Relaxed surfaces of Sb2ITe (R-3m)

Miller indices refer to the conventional cell with roughly a = 4.2 Å, c = 53.0 Å. A slab's termination, or an adsorbate's site, needn't be the most stable one. Unless it was free, the lattice is the bulk crystal's, which may come from another functional.

A (0001) slab (2 I, 4 Sb and 2 Te atoms), relaxed in RPBE:
8
Lattice="4.2733 0 0 -2.1366 3.7008 0 0 0 28.705" pbc="T T F"
I 0 0 4.218
Sb 2.137 1.234 6.309
Te 0 2.467 8.029
Sb 0 0 13.555
Sb 2.137 1.234 15.15
Te 0 2.467 20.676
Sb 0 0 22.396
I 2.137 1.234 24.487

A (0001) slab with H added as an adsorbate (1 H, 6 I, 12 Sb and 6 Te atoms, net moment 1 μB), relaxed in RPBE with the first 18 atoms held:
25
Lattice="0 7.4016 0 -6.4099 3.7008 0 0 0 28.705" pbc="T T F"
I 0 0 2.968
I -2.137 3.701 2.968
I -4.273 7.402 2.968
Sb -2.137 1.234 5.059
Sb -4.273 4.934 5.059
Sb 0 4.934 5.059
Te -4.273 2.467 6.779
Te 0 2.467 6.779
Te -2.137 6.168 6.779
Sb 0 0 12.305
Sb -2.137 3.701 12.305
Sb -4.273 7.402 12.305
Sb -2.137 1.234 13.9
Sb -4.273 4.934 13.9
Sb 0 4.934 13.9
Te -4.273 2.467 19.426
Te 0 2.467 19.426
Te -2.137 6.168 19.426
Sb -2.214 3.748 21.1
Sb -4.354 7.446 21.101
Sb -0.101 0.062 21.265
H -1.364 0.797 22.611
I -4.365 4.982 23.197
I -0.088 4.985 23.199
I -2.539 8.859 23.962

A (0001) slab with H added as an adsorbate (1 H, 6 I, 12 Sb and 6 Te atoms, net moment 1 μB), relaxed in RPBE with the first 18 atoms held:
25
Lattice="0 7.4016 0 -6.4099 3.7008 0 0 0 28.705" pbc="T T F"
I 0 0 2.968
I -2.137 3.701 2.968
I -4.273 7.402 2.968
Sb -2.137 1.234 5.059
Sb -4.273 4.934 5.059
Sb 0 4.934 5.059
Te -4.273 2.467 6.779
Te 0 2.467 6.779
Te -2.137 6.168 6.779
Sb 0 0 12.305
Sb -2.137 3.701 12.305
Sb -4.273 7.402 12.305
Sb -2.137 1.234 13.9
Sb -4.273 4.934 13.9
Sb 0 4.934 13.9
Te -4.273 2.467 19.426
Te 0 2.467 19.426
Te -2.137 6.168 19.426
H -5.481 3.189 20.683
Sb -2.18 3.736 21.116
Sb -4.328 7.424 21.121
Sb -0.509 0.297 21.572
I -4.454 5.015 23.222
I -0.159 5.053 23.219
I -2.553 1.477 23.74

A (0001) slab with H added as an adsorbate (1 H, 6 I, 12 Sb and 6 Te atoms, net moment 0.2 μB), relaxed in RPBE with the first 18 atoms held:
25
Lattice="0 7.4016 0 -6.4099 3.7008 0 0 0 28.705" pbc="T T F"
I 0 0 2.968
I -2.137 3.701 2.968
I -4.273 7.402 2.968
Sb -2.137 1.234 5.059
Sb -4.273 4.934 5.059
Sb 0 4.934 5.059
Te -4.273 2.467 6.779
Te 0 2.467 6.779
Te -2.137 6.168 6.779
Sb 0 0 12.305
Sb -2.137 3.701 12.305
Sb -4.273 7.402 12.305
Sb -2.137 1.234 13.9
Sb -4.273 4.934 13.9
Sb 0 4.934 13.9
Te -4.273 2.467 19.426
Te 0 2.467 19.426
Te -2.137 6.168 19.426
H -6.37 6.193 21.105
Sb -2.329 3.809 21.155
Sb -0.002 7.182 21.154
Sb -4.054 7.528 21.171
I -2.075 1.269 23.285
I -4.326 4.968 23.253
I -6.407 8.574 23.252

A (0001) slab (6 I, 12 Sb and 6 Te atoms), relaxed in RPBE with the first 18 atoms held:
24
Lattice="0 7.4016 0 -6.4099 3.7008 0 0 0 28.705" pbc="T T F"
I 0 0 2.968
I -2.137 3.701 2.968
I -4.273 7.402 2.968
Sb -2.137 1.234 5.059
Sb -4.273 4.934 5.059
Sb 0 4.934 5.059
Te -4.273 2.467 6.779
Te 0 2.467 6.779
Te -2.137 6.168 6.779
Sb 0 0 12.305
Sb -2.137 3.701 12.305
Sb -4.273 7.402 12.305
Sb -2.137 1.234 13.9
Sb -4.273 4.934 13.9
Sb 0 4.934 13.9
Te -4.273 2.467 19.426
Te 0 2.467 19.426
Te -2.137 6.168 19.426
Sb -0.001 0 21.148
Sb -2.137 3.701 21.148
Sb -4.274 7.401 21.148
I -2.138 1.234 23.239
I -4.276 4.933 23.236
I 0 4.937 23.236
